Relaxed structures from a DFT study of C on N's site next to a vacancy of B in BN (F-43m)

They can include metastable forms and reference structures, such as a clean host or a free molecule. Learned potentials proposed many of the starting structures, and made any amorphous part.

A periodic cell (B127CN127, net moment 2 μB), relaxed in HSE06:
255
Lattice="-7.1926 7.1926 7.1926 7.1926 -7.1926 7.1926 7.1926 7.1926 -7.1926" pbc="T T T"
B 7.191 5.396 -5.394
B 5.393 7.194 -5.394
N 8.09 4.497 -4.494
N 6.293 6.295 -4.495
N 4.495 8.092 -4.495
B 7.19 3.599 -3.594
B 5.393 5.395 -3.597
B 3.595 7.192 -3.596
N 4.494 2.696 -2.697
N 8.088 2.705 -2.688
N 6.292 4.497 -2.697
N 4.495 6.291 -2.699
N 2.696 8.091 -2.696
B 3.596 1.797 -1.798
B 7.192 1.799 -1.796
B 10.79 1.8 -1.796
B 5.394 3.594 -1.799
B 8.992 3.6 -1.794
B 3.595 5.385 -1.806
B 7.193 5.395 -1.798
B 5.397 7.187 -1.801
B 3.594 8.989 -1.799
N 0.9 0.899 -0.897
N 4.495 0.898 -0.899
N 8.092 0.899 -0.9
N 11.688 0.9 -0.897
N 2.697 2.696 -0.9
N 6.293 2.696 -0.898
N 9.89 2.698 -0.897
N 4.497 4.491 -0.901
N 8.092 4.497 -0.897
N 2.698 6.273 -0.915
N 6.295 6.291 -0.9
N 4.499 8.092 -0.903
N 2.697 9.894 -0.903
B 0 0.001 0.002
B 3.595 0 0
B 7.193 0 -0.001
B 10.788 0.001 0
B 1.798 1.798 0.001
B 5.394 1.797 0
B 8.991 1.798 0
B 3.597 3.595 -0.001
B 7.195 3.594 0.001
B 1.807 5.394 -0.004
B 5.401 5.385 0
B 3.602 7.137 -0.006
B 7.192 7.192 0
B 1.742 8.997 -0.006
B 5.394 8.989 0.002
B 3.594 10.79 0.002
B 1.797 12.587 0
N 0.837 6.232 0.82
C 2.788 8.184 0.807
N 0.899 -0.899 0.9
N 4.495 -0.9 0.899
N 8.091 -0.899 0.899
N 11.686 -0.897 0.899
N -0.899 0.9 0.9
N 2.697 0.899 0.899
N 6.293 0.898 0.899
N 9.889 0.899 0.899
N 0.899 2.698 0.899
N 4.495 2.696 0.899
N 8.093 2.696 0.899
N 2.698 4.495 0.897
N 6.299 4.49 0.899
N 4.511 6.273 0.897
N 6.292 8.091 0.9
N 0.878 9.906 0.897
N 2.696 11.687 0.9
B 3.595 -1.798 1.799
B 7.192 -1.798 1.798
B 10.787 -1.797 1.798
B 1.797 0 1.798
B 5.393 0 1.797
B 8.99 0 1.798
B 0 1.799 1.798
B 3.595 1.798 1.797
B 7.193 1.797 1.798
B 10.788 1.798 1.799
B -1.799 3.596 1.799
B 1.799 3.6 1.797
B 5.398 3.592 1.797
B 8.991 3.596 1.799
B 0.009 5.404 1.8
B 3.599 5.394 1.789
B 7.193 5.393 1.799
B -1.796 7.194 1.797
B 5.393 7.191 1.801
B -0.001 8.995 1.789
B 1.795 10.789 1.801
B 3.602 8.997 1.854
N 4.495 -2.695 2.7
N 8.091 -2.697 2.697
N 11.685 -2.696 2.697
N 2.696 -0.899 2.697
N 6.293 -0.899 2.697
N 9.889 -0.899 2.697
N 0.898 0.9 2.697
N 4.493 0.899 2.695
N 8.091 0.899 2.697
N -0.899 2.698 2.698
N 2.696 2.698 2.697
N 6.294 2.695 2.697
N 9.89 2.697 2.698
N -2.697 4.496 2.698
N 0.902 4.5 2.694
N 4.503 4.487 2.7
N 8.092 4.495 2.697
N -0.895 6.297 2.694
N 6.294 6.292 2.699
N -2.697 8.092 2.697
N 4.511 8.094 2.718
N -0.909 9.898 2.7
N 2.698 9.906 2.718
N 2.776 6.232 2.759
N 0.837 8.171 2.759
B 3.595 -3.588 3.606
B 7.193 -3.597 3.596
B 1.797 -1.797 3.598
B 5.393 -1.797 3.596
B 8.99 -1.799 3.595
B 0 0 3.596
B 3.594 0.001 3.595
B 7.191 0 3.595
B -1.798 1.799 3.596
B 1.797 1.799 3.596
B 5.392 1.797 3.594
B 8.99 1.798 3.597
B -3.597 3.597 3.596
B 0.001 3.599 3.595
B 3.597 3.595 3.597
B 7.192 3.596 3.595
B -1.796 5.396 3.595
B 1.796 5.404 3.587
B 5.396 5.393 3.598
B -3.596 7.193 3.596
B 0.009 7.191 3.587
B 3.599 7.202 3.597
B -1.801 8.992 3.597
B 1.807 8.995 3.597
N 4.497 -4.493 4.5
N 2.697 -2.691 4.501
N 6.292 -2.698 4.494
N 9.889 -2.703 4.49
N 0.898 -0.898 4.496
N 4.492 -0.898 4.494
N 8.09 -0.9 4.494
N -0.9 0.899 4.495
N 2.696 0.9 4.495
N 6.287 0.899 4.49
N -2.698 2.697 4.496
N 0.898 2.698 4.495
N 4.494 2.696 4.495
N 8.089 2.698 4.493
N -4.496 4.496 4.495
N -0.899 4.497 4.494
N 2.699 4.492 4.499
N 6.294 4.495 4.496
N -2.697 6.293 4.495
N 0.902 6.297 4.491
N 4.503 6.291 4.504
N -4.496 8.091 4.495
N -0.903 8.094 4.499
N 2.698 8.094 4.496
B 7.195 -5.395 5.397
B 5.394 -3.596 5.397
B 8.992 -3.601 5.391
B 3.595 -1.795 5.397
B 7.19 -1.8 5.392
B 1.797 0.001 5.395
B 5.389 0.002 5.391
B 8.988 -0.002 5.395
B -0.001 1.799 5.394
B 3.595 1.798 5.394
B 7.182 1.798 5.387
B -1.799 3.597 5.394
B 1.796 3.596 5.395
B 5.392 3.597 5.394
B 8.984 3.599 5.392
B -3.597 5.395 5.394
B 0.001 5.396 5.392
B 3.597 5.394 5.396
B 7.192 5.396 5.395
B -5.394 7.192 5.395
B -1.799 7.192 5.395
B 1.799 7.194 5.391
B 5.398 7.194 5.399
N 6.293 -4.496 6.295
N 4.494 -2.697 6.295
N 8.088 -2.706 6.286
N 2.696 -0.897 6.295
N 6.284 -0.902 6.286
N 0.898 0.9 6.294
N 4.493 0.9 6.293
N 8.071 0.901 6.278
N -0.9 2.697 6.294
N 2.696 2.697 6.294
N 6.288 2.7 6.291
N -2.698 4.495 6.294
N 0.898 4.496 6.293
N 4.494 4.496 6.295
N 8.089 4.498 6.293
N -4.496 6.293 6.294
N -0.899 6.293 6.293
N 2.696 6.294 6.293
N 6.294 6.294 6.296
B 5.394 -5.394 7.194
B 3.596 -3.596 7.194
B 7.191 -3.598 7.192
B 1.798 -1.797 7.194
B 5.392 -1.798 7.192
B 3.596 0.001 7.193
B 7.191 0.009 7.189
B 1.797 1.798 7.193
B 5.392 1.8 7.191
B -0.001 3.597 7.193
B 3.595 3.597 7.193
B 7.182 3.604 7.193
B -1.798 5.395 7.192
B 1.797 5.395 7.192
B 5.392 5.397 7.194
N 4.494 -4.495 8.093
N 2.697 -2.697 8.093
N 6.289 -2.701 8.089
N 0.898 -0.899 8.092
N 4.495 -0.898 8.092
N 2.696 0.899 8.092
N 6.292 0.901 8.09
N -2.694 2.701 8.092
N 0.898 2.697 8.091
N 4.493 2.698 8.091
N -0.9 4.496 8.092
N 2.696 4.496 8.091
N 6.287 4.501 8.092
B 3.597 -1.797 8.991
B 1.797 0 8.991
B -0.001 1.798 8.991
B 3.596 1.798 8.99
B -1.796 3.599 8.997
B 1.797 3.596 8.99
B 5.389 3.6 8.989
N 2.697 -0.899 9.89
N 0.898 0.899 9.89
N -0.898 2.698 9.892
N 2.696 2.696 9.888
B 1.797 -1.798 10.789
B 0.001 0 10.79
B -1.791 1.798 10.799
B 1.798 1.797 10.788
B 3.595 3.594 10.786
N 0.899 -0.899 11.688
N -0.894 0.899 11.694
N 0.899 2.695 11.687

A periodic cell (B127CN127, charge -2), relaxed in HSE06:
255
Lattice="-7.1926 7.1926 7.1926 7.1926 -7.1926 7.1926 7.1926 7.1926 -7.1926" pbc="T T T"
B 5.394 7.191 -5.392
N 8.111 4.515 -4.496
N 6.292 6.295 -4.494
N 4.494 8.093 -4.493
B 5.395 5.391 -3.597
B 3.591 7.196 -3.589
B 7.19 7.191 -3.596
N 4.493 2.698 -2.695
N 8.111 2.697 -2.678
N 2.695 4.499 -2.694
N 6.293 4.498 -2.695
N 9.89 4.494 -2.699
N 4.492 6.296 -2.694
N 2.693 8.096 -2.692
N 6.291 8.093 -2.696
B 3.597 1.798 -1.799
B 1.794 3.603 -1.793
B 5.395 3.595 -1.802
B 8.995 3.588 -1.798
B 3.588 5.402 -1.79
B 7.193 5.394 -1.799
B 1.782 7.209 -1.777
B 5.388 7.196 -1.793
B 3.591 9.002 -1.792
B 1.802 10.797 -1.795
N 0.9 0.902 -0.899
N 4.496 0.902 -0.897
N 8.094 0.897 -0.895
N 11.696 0.898 -0.89
N 2.696 2.701 -0.897
N 6.292 2.699 -0.898
N 9.894 2.694 -0.892
N 0.895 4.5 -0.895
N 4.492 4.499 -0.897
N 8.089 4.495 -0.897
N 2.689 6.302 -0.891
N 6.29 6.295 -0.897
N 0.886 8.105 -0.886
N 4.491 8.096 -0.895
N 2.708 9.9 -0.91
B 0.002 -0.001 0
B 3.599 0.004 -0.003
B 7.195 0 -0.001
B 10.792 -0.003 0.004
B 1.797 1.802 0.001
B 5.394 1.801 -0.002
B 8.99 1.796 -0.001
B -0.004 3.603 0.003
B 3.591 3.603 0.004
B 7.19 3.596 -0.002
B 10.787 3.593 -0.001
B 1.782 5.416 0.016
B 5.388 5.4 0.004
B 8.987 5.391 -0.003
B -0.04 7.239 0.046
B 3.575 7.209 0.016
B 7.189 7.194 0.001
B 1.752 9.03 0.046
B 5.387 8.995 0.003
B 0.03 10.776 0.019
N 0.902 -0.895 0.897
N 4.503 -0.89 0.898
N 8.092 -0.899 0.902
N 11.689 -0.897 0.901
N -0.898 0.9 0.902
N 2.697 0.902 0.899
N 6.295 0.902 0.9
N 9.89 0.899 0.902
N 0.898 2.699 0.9
N 4.494 2.7 0.9
N 8.089 2.696 0.9
N 2.693 4.5 0.903
N 6.291 4.497 0.9
N 9.881 4.488 0.898
N 0.886 6.307 0.912
N 4.491 6.298 0.903
N 8.088 6.294 0.899
N 2.684 8.105 0.912
N 0.948 9.989 0.85
B 7.191 -1.797 1.8
B 10.79 -1.799 1.798
B 1.798 -0.001 1.796
B 5.396 0.003 1.798
B 8.99 0.001 1.801
B -0.001 1.8 1.799
B 3.595 1.8 1.799
B 7.192 1.799 1.8
B 10.788 1.799 1.8
B -1.797 3.602 1.797
B 1.795 3.603 1.802
B 5.394 3.597 1.802
B 8.988 3.595 1.798
B -0.004 5.414 1.802
B 3.59 5.4 1.809
B 7.19 5.395 1.799
B 1.752 7.239 1.838
B 5.387 7.195 1.802
B 3.577 8.995 1.802
B 1.779 10.776 1.768
B 0.002 12.578 1.796
N 8.091 -2.696 2.7
N 11.686 -2.695 2.698
N 2.701 -0.892 2.694
N 6.293 -0.898 2.698
N 9.888 -0.897 2.701
N 0.896 0.9 2.696
N 4.496 0.901 2.697
N 8.091 0.9 2.699
N -0.899 2.698 2.697
N 2.696 2.698 2.698
N 6.294 2.697 2.698
N 9.889 2.698 2.698
N 0.9 4.496 2.7
N 4.499 4.492 2.7
N 8.089 4.495 2.697
N -0.898 6.294 2.696
N 2.708 6.282 2.708
N 6.293 6.295 2.698
N 4.495 8.091 2.7
N 2.696 9.889 2.696
N 0.948 8.043 2.796
C -0.963 9.954 2.761
B 7.189 -3.595 3.597
B 1.802 -1.798 3.587
B 5.389 -1.801 3.594
B 8.987 -1.793 3.603
B 3.594 -0.001 3.593
B 7.189 0.003 3.603
B -1.799 1.802 3.597
B 1.795 1.798 3.595
B 5.395 1.797 3.602
B 8.988 1.802 3.603
B -3.593 3.602 3.594
B 0.001 3.602 3.595
B 3.599 3.594 3.602
B 7.194 3.596 3.602
B -1.789 5.406 3.587
B 1.802 5.398 3.604
B 5.396 5.392 3.602
B 0.03 7.211 3.584
B 3.593 7.189 3.604
B -1.791 8.932 3.589
B 1.779 8.961 3.584
B 5.389 8.99 3.595
B -3.593 10.788 3.595
B 0.059 10.781 3.589
B 3.585 10.78 3.587
N 8.091 -4.493 4.497
N 6.291 -2.7 4.492
N 0.897 -0.897 4.495
N 4.49 -0.903 4.488
N 8.088 -0.895 4.5
N 2.688 0.898 4.488
N 6.29 0.899 4.495
N -2.694 2.7 4.492
N 0.897 2.697 4.495
N 4.495 2.695 4.495
N 8.092 2.7 4.495
N -0.897 4.495 4.496
N 2.702 4.488 4.501
N 6.296 4.496 4.495
N -2.696 6.294 4.494
N 0.905 6.269 4.522
N 4.502 6.289 4.501
N -0.899 8.072 4.515
N 2.722 8.085 4.522
N 4.496 9.887 4.496
B 7.191 -5.392 5.395
B 5.389 -3.598 5.392
B 3.592 -1.803 5.389
B 7.182 -1.792 5.4
B 1.794 -0.003 5.391
B 5.387 -0.004 5.398
B -0.002 1.799 5.395
B 3.592 1.79 5.391
B 7.189 1.802 5.414
B -1.796 3.602 5.392
B 1.799 3.593 5.397
B 5.404 3.587 5.406
B -3.591 5.399 5.389
B 0.008 5.391 5.399
B 3.602 5.389 5.399
B 7.201 5.399 5.391
B -5.392 7.196 5.391
B -1.789 7.189 5.395
B 1.805 7.186 5.395
B 5.398 7.192 5.397
B 0.002 8.988 5.386
B 3.6 8.983 5.399
N 6.293 -4.495 6.294
N 4.49 -2.704 6.289
N 2.688 -0.905 6.288
N 6.283 -0.91 6.282
N 0.896 0.899 6.294
N 4.469 0.893 6.269
N -0.9 2.698 6.294
N 2.69 2.694 6.289
N 6.295 2.696 6.294
N -2.69 4.501 6.289
N 0.9 4.488 6.302
N 4.497 4.494 6.294
N 8.098 4.522 6.269
N -4.49 6.303 6.288
N -0.896 6.289 6.301
N 2.703 6.288 6.303
N 6.297 6.301 6.289
B 5.396 -5.395 7.196
B 5.387 -1.795 7.189
B 3.596 -0.007 7.186
B 1.799 1.796 7.193
B 5.407 1.768 7.211
B -3.6 3.604 7.189
B 0.001 3.595 7.196
B 3.596 3.588 7.189
B -5.388 5.395 7.186
B -1.795 5.397 7.192
B 1.801 5.391 7.196
B 5.403 5.395 7.189
N 6.195 0.85 8.043
N 4.496 -4.496 8.094
N 6.29 -2.697 8.091
N 4.469 -0.923 8.085
N -0.901 0.9 8.093
N 2.693 0.897 8.089
N -2.697 2.7 8.091
N 0.898 2.696 8.095
N 4.476 2.697 8.072
N -4.471 4.522 8.085
N -0.898 4.495 8.094
N 2.696 4.495 8.094
N 6.294 4.515 8.072
B 5.402 3.589 8.932
B 3.592 -1.802 8.982
B 1.799 0 8.988
B 5.407 0.019 8.961
B -0.002 1.799 8.991
B 3.605 1.796 8.988
B -1.804 3.596 8.99
B 1.8 3.596 8.994
B -3.593 5.399 8.982
N 4.495 -2.697 9.887
N 2.69 -0.903 9.887
N 0.898 0.902 9.889
N 4.476 0.88 9.89
N -0.9 2.697 9.89
N 2.696 2.699 9.892
N -2.697 4.496 9.887
B 1.799 -1.796 10.786
B 0.001 0.003 10.787
B 3.596 -0.004 10.78
B 1.8 1.801 10.789
N 2.702 -2.691 11.681
N 0.9 -0.89 11.68
N -0.898 0.901 11.688
N 2.696 0.902 11.687

A periodic cell (B127CN127, net moment 2 μB), relaxed in DD-r2SCAN (22.4% exact exchange):
255
Lattice="-7.1836 7.1836 7.1836 7.1836 -7.1836 7.1836 7.1836 7.1836 -7.1836" pbc="T T T"
B 7.181 5.389 -5.387
B 5.386 7.185 -5.387
N 8.079 4.492 -4.488
N 6.284 6.287 -4.489
N 4.489 8.082 -4.489
B 7.181 3.595 -3.59
B 5.386 5.388 -3.592
B 3.59 7.183 -3.591
N 4.488 2.693 -2.694
N 8.078 2.702 -2.685
N 6.284 4.491 -2.693
N 4.489 6.283 -2.696
N 2.692 8.081 -2.692
N 4.488 9.877 -2.693
B 3.591 1.795 -1.796
B 7.182 1.797 -1.794
B 10.776 1.798 -1.793
B 5.387 3.59 -1.796
B 8.98 3.596 -1.791
B 3.59 5.378 -1.803
B 7.184 5.388 -1.795
B 5.389 7.178 -1.798
B 3.589 8.978 -1.795
N 0.899 0.898 -0.896
N 4.489 0.897 -0.898
N 8.081 0.898 -0.898
N 11.673 0.899 -0.896
N 2.693 2.692 -0.898
N 6.285 2.693 -0.897
N 9.877 2.695 -0.896
N 4.491 4.485 -0.9
N 8.081 4.491 -0.895
N 2.695 6.265 -0.914
N 6.287 6.283 -0.898
N 4.492 8.081 -0.901
N 2.692 9.881 -0.901
B 0 0 0.002
B 3.591 -0.001 0
B 7.183 0 -0.001
B 10.774 0.001 0.001
B 1.796 1.796 0.001
B 5.387 1.795 0
B 8.979 1.795 0.001
B 3.592 3.59 -0.001
B 7.185 3.59 0.001
B 1.806 5.386 -0.005
B 5.394 5.378 0.001
B 3.595 7.129 -0.004
B 7.182 7.183 0.001
B 1.74 8.984 -0.004
B 5.386 8.978 0.002
B 3.589 10.775 0.002
B 1.794 12.571 0.001
N 0.836 6.224 0.818
C 2.778 8.167 0.813
N 0.897 -0.898 0.899
N 4.489 -0.899 0.898
N 8.081 -0.898 0.898
N 11.671 -0.896 0.899
N -0.899 0.899 0.899
N 2.693 0.898 0.898
N 6.285 0.897 0.898
N 9.876 0.898 0.899
N 0.898 2.695 0.898
N 4.49 2.692 0.898
N 8.082 2.692 0.899
N 2.695 4.489 0.896
N 6.29 4.484 0.898
N 4.505 6.265 0.896
N 6.283 8.081 0.899
N 0.876 9.894 0.896
N 2.692 11.672 0.899
B 3.59 -1.796 1.797
B 7.183 -1.796 1.796
B 10.773 -1.795 1.796
B 1.795 0 1.796
B 5.386 0 1.795
B 8.978 0 1.796
B 0 1.797 1.796
B 3.59 1.796 1.795
B 7.184 1.794 1.796
B 10.774 1.796 1.797
B -1.797 3.592 1.798
B 1.796 3.595 1.795
B 5.391 3.587 1.795
B 8.979 3.591 1.797
B 0.008 5.396 1.8
B 3.596 5.386 1.786
B 7.184 5.386 1.797
B -1.794 7.185 1.795
B 5.387 7.181 1.799
B -0.003 8.985 1.786
B 1.792 10.775 1.799
B 3.595 8.984 1.851
N 4.489 -2.692 2.697
N 8.08 -2.694 2.693
N 11.67 -2.693 2.693
N 2.692 -0.898 2.694
N 6.284 -0.898 2.693
N 9.876 -0.898 2.694
N 0.897 0.898 2.694
N 4.487 0.898 2.692
N 8.081 0.897 2.694
N -0.898 2.695 2.695
N 2.693 2.695 2.693
N 6.286 2.692 2.694
N 9.877 2.694 2.695
N -2.694 4.491 2.695
N 0.9 4.495 2.691
N 4.496 4.481 2.697
N 8.081 4.489 2.694
N -0.894 6.289 2.691
N 6.286 6.284 2.696
N -2.694 8.082 2.693
N 4.505 8.084 2.715
N -0.908 9.885 2.697
N 2.695 9.894 2.715
N 2.773 6.224 2.756
N 0.835 8.162 2.756
B 3.59 -3.584 3.602
B 7.184 -3.592 3.592
B 1.794 -1.794 3.594
B 5.386 -1.795 3.592
B 8.978 -1.797 3.591
B -0.001 0 3.592
B 3.589 0 3.591
B 7.181 0 3.591
B -1.797 1.796 3.592
B 1.795 1.797 3.591
B 5.384 1.795 3.589
B 8.978 1.796 3.593
B -3.593 3.592 3.592
B 0 3.594 3.591
B 3.592 3.59 3.592
B 7.183 3.591 3.591
B -1.795 5.389 3.591
B 1.791 5.396 3.584
B 5.39 5.386 3.594
B -3.592 7.184 3.591
B 0.008 7.18 3.584
B 3.596 7.194 3.594
B -1.799 8.981 3.592
B 1.806 8.985 3.594
N 4.491 -4.487 4.495
N 2.693 -2.688 4.496
N 6.284 -2.694 4.489
N 9.877 -2.7 4.484
N 0.897 -0.897 4.49
N 4.486 -0.897 4.489
N 8.079 -0.899 4.488
N -0.899 0.898 4.49
N 2.692 0.899 4.49
N 6.279 0.898 4.484
N 0.897 2.695 4.489
N 4.488 2.693 4.49
N 8.078 2.694 4.488
N -4.491 4.49 4.49
N -0.898 4.491 4.489
N 2.695 4.487 4.493
N 6.286 4.489 4.491
N -2.694 6.285 4.489
N 0.9 6.289 4.485
N 4.496 6.283 4.499
N -4.49 8.081 4.49
N -0.902 8.084 4.493
N 2.695 8.084 4.491
B 7.185 -5.389 5.39
B 5.387 -3.591 5.39
B 8.98 -3.596 5.384
B 3.59 -1.793 5.39
B 7.181 -1.798 5.385
B 1.794 0.001 5.389
B 5.382 0.002 5.384
B 8.976 -0.002 5.388
B -0.001 1.796 5.388
B 3.59 1.796 5.388
B 7.173 1.796 5.38
B -1.797 3.592 5.388
B 1.794 3.592 5.388
B 5.385 3.592 5.388
B 8.973 3.594 5.386
B -3.593 5.388 5.388
B 0 5.389 5.386
B 3.592 5.387 5.39
B 7.183 5.389 5.389
B -5.388 7.183 5.389
B -1.797 7.182 5.388
B 1.796 7.185 5.385
B 5.391 7.185 5.393
N 6.285 -4.491 6.287
N 4.488 -2.693 6.287
N 8.078 -2.702 6.278
N 2.693 -0.896 6.288
N 6.276 -0.9 6.278
N 0.896 0.898 6.286
N 4.487 0.899 6.285
N 8.06 0.9 6.27
N -0.9 2.694 6.286
N 2.692 2.694 6.286
N 6.279 2.697 6.283
N -2.695 4.489 6.286
N 0.897 4.491 6.285
N 4.488 4.49 6.287
N 8.078 4.492 6.286
N -4.49 6.285 6.286
N -0.898 6.285 6.285
N 2.693 6.287 6.285
N 6.286 6.286 6.288
B 5.387 -5.388 7.185
B 3.591 -3.591 7.185
B 7.182 -3.594 7.183
B 1.795 -1.795 7.186
B 5.385 -1.796 7.183
B 3.591 0.001 7.184
B 7.181 0.011 7.179
B 1.794 1.796 7.184
B 5.385 1.798 7.182
B -0.001 3.592 7.184
B 3.59 3.592 7.184
B 7.173 3.6 7.184
B -1.797 5.388 7.184
B 1.795 5.389 7.183
B 5.384 5.391 7.185
N 4.489 -4.49 8.083
N 2.693 -2.693 8.083
N 6.282 -2.697 8.08
N 0.897 -0.898 8.083
N 4.489 -0.897 8.082
N 2.692 0.898 8.082
N 6.284 0.9 8.08
N -2.691 2.697 8.082
N 0.896 2.694 8.082
N 4.487 2.695 8.081
N -0.899 4.49 8.082
N 2.692 4.49 8.081
N 6.279 4.496 8.082
B 3.592 -1.795 8.98
B 1.795 0 8.98
B -0.002 1.796 8.981
B 3.591 1.796 8.979
B -1.795 3.594 8.985
B 1.794 3.591 8.979
B 5.382 3.596 8.978
N 2.693 -0.898 9.878
N 0.897 0.897 9.878
N -0.897 2.694 9.88
N 2.693 2.692 9.876
B 1.795 -1.796 10.776
B 0 0 10.777
B -1.789 1.796 10.785
B 1.795 1.794 10.775
B 3.59 3.59 10.773
N 0.898 -0.898 11.674
N -0.893 0.898 11.68
N 0.898 2.692 11.673
